Relaxed point defects in CaIn (I4/mmm)

Each is one defect in a periodic cell, named by the atoms that it adds and removes. Nearby atoms may have rearranged, and its site needn't be the most stable one. Unless it was free, the lattice is the bulk crystal's, which may come from another functional.

One Ca vacancy (Ca23In24), relaxed in r2SCAN:
47
Lattice="-7.3639 0 8.3308 -14.7278 0 0 -3.6819 -11.0458 12.4962" pbc="T T T"
Ca -7.362 0 1.718
Ca -11.074 0 2.097
Ca -3.637 0 2.066
In -16.289 -1.56 4.093
In -13.178 -1.564 4.089
In -8.906 -1.562 4.244
In -5.807 -1.559 4.232
Ca -11.053 -3.703 5.869
Ca -3.679 -3.691 5.878
Ca -14.735 -3.669 6.218
Ca -18.405 0 6.238
Ca -11.058 0 6.224
Ca -7.351 -3.672 6.296
Ca -14.73 0 6.583
Ca -7.363 0 6.994
In -16.819 -5.272 8.331
In -12.644 -5.286 8.304
In -9.471 -5.312 8.315
In -16.796 -2.079 8.312
In -12.658 -2.087 8.295
In -9.523 -2.121 8.337
In -5.252 -5.296 8.356
In -19.935 -2.112 8.368
Ca -14.725 -7.355 10.043
Ca -7.371 -7.343 10.034
Ca -11.053 -7.377 10.384
Ca -14.725 -3.661 10.429
Ca -7.374 -3.591 10.356
Ca -18.397 -7.374 10.461
Ca -18.379 -3.677 10.794
Ca -11.073 -3.68 10.772
In -13.114 -8.966 12.477
In -8.976 -8.959 12.46
In -16.253 -8.934 12.534
In -5.841 -8.925 12.503
In -13.137 -5.774 12.496
In -8.962 -5.759 12.47
In -20.517 -5.734 12.48
In -16.298 -5.75 12.521
Ca -18.42 -7.455 14.521
Ca -11.043 -7.385 14.594
Ca -22.119 -7.366 14.937
Ca -14.697 -7.369 14.96
In -19.971 -9.486 16.589
In -16.86 -9.482 16.585
In -12.588 -9.484 16.74
In -9.489 -9.487 16.729

One In vacancy (Ca24In23), relaxed in r2SCAN:
47
Lattice="-7.3639 0 8.3308 -14.7278 0 0 -3.6819 -11.0458 12.4962" pbc="T T T"
Ca -14.779 -0.028 1.739
Ca -7.344 0.001 1.751
Ca -3.697 -0.001 2.102
In -8.962 -1.693 4.147
In -13.147 -1.601 4.145
In -16.329 -1.611 4.188
In -5.77 -1.611 4.182
Ca -11.078 -3.686 5.895
Ca -3.672 -3.685 5.912
Ca -11.06 -0.002 6.218
Ca -14.731 -3.691 6.272
Ca -7.357 -3.685 6.286
Ca -14.702 -0.002 6.602
Ca -7.421 -0.03 6.569
In -12.638 -5.308 8.339
In -9.456 -5.299 8.302
In -5.279 -5.297 8.324
In -16.816 -2.077 8.34
In -12.629 -2.075 8.335
In -9.484 -2.089 8.319
In -20.024 -2.026 8.333
In -16.804 -5.297 8.354
Ca -7.371 -7.365 10.015
Ca -14.76 -7.396 10.178
Ca -11.025 -7.357 10.43
Ca -14.711 -3.684 10.369
Ca -7.387 -3.693 10.397
Ca -18.4 -7.357 10.466
Ca -18.437 -3.684 10.745
Ca -11.036 -3.688 10.769
In -13.047 -8.99 12.494
In -5.716 -8.978 12.493
In -8.945 -8.949 12.502
In -20.534 -5.765 12.493
In -8.927 -5.765 12.504
In -13.14 -5.742 12.492
In -16.328 -5.636 12.491
Ca -18.405 -7.361 14.522
Ca -14.72 -11.034 14.56
Ca -11.028 -7.353 14.567
Ca -14.761 -7.394 14.811
Ca -22.093 -7.372 14.977
In -16.832 -9.45 16.597
In -12.637 -9.41 16.644
In -20.001 -9.431 16.689
In -9.47 -9.449 16.723
Ca -22.094 -11.035 18.776
